Relaxed surfaces of InAl4N5 (I-4)

Miller indices refer to the conventional cell with roughly a = 7.1 Å, c = 4.5 Å. A slab's termination, or an adsorbate's site, needn't be the most stable one. Unless it was free, the lattice is the bulk crystal's, which may come from another functional.

A (120) slab (28 Al, 7 In and 35 N atoms), relaxed in r2SCAN:
70
Lattice="4.5012 0 0 0 15.8365 0 0 0 24.1395" pbc="T T F"
N 3.046 0.053 7.176
N 3.44 9.319 7.303
In 2.394 11.071 7.346
N 3.481 12.813 7.317
N 3.304 3.198 7.424
Al 2.397 1.67 7.538
N 3.266 6.311 7.466
Al 2.424 14.25 7.486
Al 2.424 4.75 7.582
Al 2.428 7.87 7.598
In 4.48 0.001 8.791
N 0.99 4.778 8.771
N 1.185 1.741 8.932
Al 4.488 3.189 8.866
Al 4.495 6.371 8.859
N 1.106 7.918 8.921
Al 4.48 9.465 8.858
Al 4.491 12.648 8.888
N 1.2 14.095 8.871
N 0.985 11.058 8.99
N 3.242 9.521 10.336
Al 2.236 1.585 10.535
N 3.485 3.021 10.499
In 2.24 4.758 10.539
N 3.505 6.488 10.513
Al 2.254 7.916 10.488
Al 2.229 11.118 10.457
N 3.357 12.664 10.465
Al 2.223 14.217 10.478
N 3.229 15.816 10.591
N 0.968 14.27 11.895
Al 4.466 0.04 12.031
Al 4.489 12.661 12.011
N 1.103 1.584 12.07
Al 4.466 3.127 12.109
Al 4.489 6.343 12.129
N 1.241 7.771 12.079
In 4.485 9.502 12.07
N 1.241 11.233 12.06
N 0.968 4.734 12.244
N 3.229 3.188 13.549
N 3.485 0.146 13.64
Al 2.236 1.582 13.605
N 3.505 12.516 13.626
In 2.24 14.246 13.6
Al 2.223 4.787 13.661
N 3.357 6.339 13.674
Al 2.229 7.886 13.683
Al 2.254 11.087 13.651
N 3.242 9.483 13.804
N 0.985 7.946 15.15
N 1.185 1.426 15.208
N 1.106 11.086 15.219
In 4.48 3.166 15.349
N 1.2 4.908 15.268
Al 4.491 6.356 15.252
Al 4.48 9.539 15.281
Al 4.495 12.633 15.28
Al 4.488 15.815 15.273
N 0.99 14.226 15.368
Al 2.428 11.134 16.542
Al 2.397 1.497 16.602
Al 2.424 14.254 16.557
Al 2.424 4.754 16.654
N 3.266 12.693 16.673
N 3.304 15.806 16.715
N 3.481 6.191 16.822
In 2.394 7.932 16.793
N 3.44 9.685 16.836
N 3.046 3.114 16.964

A (312) slab (28 Al, 7 In and 35 N atoms), relaxed in r2SCAN with the first 30 atoms held:
70
Lattice="5.4904 0 0 1.8002 12.9516 0 0 0 24.1982" pbc="T T F"
N 4.644 3.29 10.345
Al 0.916 2.632 10.51
Al 4.593 5.179 10.536
N 2.754 5.638 10.513
In 2.723 7.777 10.521
N 6.194 8.485 10.548
Al 6.349 10.366 10.495
N 4.545 11.015 10.521
Al 4.523 12.932 10.543
N 0.99 0.745 10.678
N 1.876 11.067 11.933
Al 0.026 0.005 12.124
N 3.676 0.463 12.1
In 3.645 2.603 12.108
N 1.626 3.31 12.135
Al 1.781 5.192 12.082
N 5.468 5.841 12.108
Al 5.446 7.758 12.131
Al 3.638 10.409 12.097
N 3.713 8.522 12.266
N 2.798 5.893 13.52
Al 2.704 0.018 13.67
N 0.9 0.667 13.696
Al 0.878 2.583 13.718
Al 4.561 5.235 13.685
Al 2.748 7.782 13.711
N 6.399 8.241 13.688
In 6.368 10.38 13.696
N 4.349 11.088 13.723
N 4.635 3.348 13.853
N 1.111 0.754 7.17
N 4.621 3.06 7.335
In 4.462 5.099 7.39
N 2.58 5.906 7.389
N 6.407 8.442 7.423
Al 0.814 2.474 7.541
N 4.668 11.099 7.472
Al 2.522 7.686 7.552
Al 6.208 10.202 7.598
Al 4.432 12.87 7.554
N 3.728 8.475 8.728
In 0.017 0.008 8.865
Al 3.637 2.601 8.861
N 1.84 3.257 8.91
Al 1.804 5.164 8.924
Al 5.47 7.784 8.895
Al 3.676 10.361 8.881
N 1.851 10.838 8.919
N 3.515 0.72 8.978
N 5.56 5.913 9.063
N 3.719 0.723 15.149
Al 5.475 0.052 15.315
Al 3.664 2.61 15.332
N 1.839 3.091 15.305
In 1.8 5.217 15.349
N 5.301 5.929 15.292
Al 5.44 7.795 15.308
N 3.648 8.464 15.272
Al 3.62 10.369 15.352
N 1.89 11.119 15.479
Al 0.666 2.515 16.635
Al 2.606 7.733 16.643
Al 4.373 5.128 16.682
N 6.464 8.455 16.716
Al 6.261 10.224 16.661
N 4.586 3.353 16.796
In 4.401 12.888 16.835
N 0.724 0.755 16.89
N 4.609 10.857 16.857
N 2.867 6.01 17.043

A (130) slab (40 Al, 10 In and 50 N atoms), relaxed in r2SCAN:
100
Lattice="4.5012 0 0 0 22.3962 0 0 0 25.5381" pbc="T T F"
In 0.066 22.307 6.986
N 1.211 1.619 7.423
N 3.379 12.778 7.538
N 0.808 4.74 7.709
N 3.015 15.908 7.701
Al 0.196 3.064 7.78
Al 2.378 14.229 7.81
Al 0.173 6.308 8.283
Al 2.396 17.476 8.274
N 1.069 7.846 8.391
N 3.307 19.019 8.38
Al 0.192 9.372 8.747
Al 2.413 20.52 8.748
N 3.276 22.126 8.813
Al 2.243 1.301 8.932
N 1.017 10.945 8.949
Al 4.489 12.453 8.968
N 3.463 2.734 9.127
N 1.17 13.937 9.168
In 2.255 4.484 9.294
In 4.459 15.656 9.295
N 3.457 6.193 9.674
N 1.182 17.38 9.668
Al 2.262 7.646 9.812
Al 4.493 18.82 9.812
N 3.263 9.239 9.944
N 0.982 20.442 9.915
Al 2.267 10.819 10.288
Al 0.006 22.023 10.283
N 1.135 1.125 10.509
N 3.369 12.325 10.578
Al 4.492 2.658 10.741
Al 2.222 13.835 10.756
N 1.001 4.22 11.076
N 3.223 15.416 11.091
Al 0.008 5.819 11.244
Al 2.23 17.007 11.244
N 1.26 7.243 11.412
N 3.484 18.44 11.399
In 0.01 8.956 11.687
In 2.246 20.155 11.69
N 1.268 10.67 11.937
N 3.509 21.873 11.874
Al 2.261 0.905 12.042
Al 0.007 12.082 12.069
N 3.245 2.508 12.154
N 0.972 13.705 12.187
Al 2.237 4.077 12.515
Al 4.463 15.272 12.521
N 3.378 5.599 12.769
N 1.098 16.797 12.769
Al 2.237 7.121 13.023
Al 4.463 18.322 13.018
N 3.245 8.69 13.384
N 0.972 19.89 13.351
Al 2.261 10.293 13.496
Al 0.007 21.512 13.469
N 1.268 0.528 13.601
N 3.509 11.722 13.664
In 2.246 13.44 13.849
In 0.01 2.242 13.851
N 1.26 3.955 14.127
N 3.484 15.154 14.14
Al 0.008 5.379 14.294
Al 2.23 16.587 14.294
N 3.223 18.178 14.447
N 1.001 6.978 14.462
Al 4.492 8.541 14.797
Al 2.222 19.759 14.782
N 1.135 10.073 15.03
N 3.369 21.269 14.96
Al 2.267 0.379 15.25
Al 0.006 11.571 15.255
N 3.263 1.959 15.594
N 0.982 13.153 15.624
Al 2.262 3.552 15.726
Al 4.493 14.774 15.726
N 3.457 5.005 15.864
N 1.182 16.214 15.87
In 2.255 6.714 16.244
In 4.459 17.939 16.243
N 3.463 8.464 16.411
N 1.17 19.658 16.37
N 1.017 0.253 16.589
Al 2.243 9.897 16.606
Al 4.489 21.141 16.57
N 3.276 11.468 16.725
Al 0.192 1.827 16.791
Al 2.413 13.075 16.79
N 1.069 3.352 17.147
N 3.307 14.575 17.159
Al 0.173 4.89 17.255
Al 2.396 16.118 17.264
Al 2.378 19.366 17.728
N 0.808 6.458 17.829
Al 0.196 8.134 17.758
N 3.015 17.686 17.837
N 3.379 20.816 18
N 1.211 9.579 18.115
In 0.066 11.287 18.552
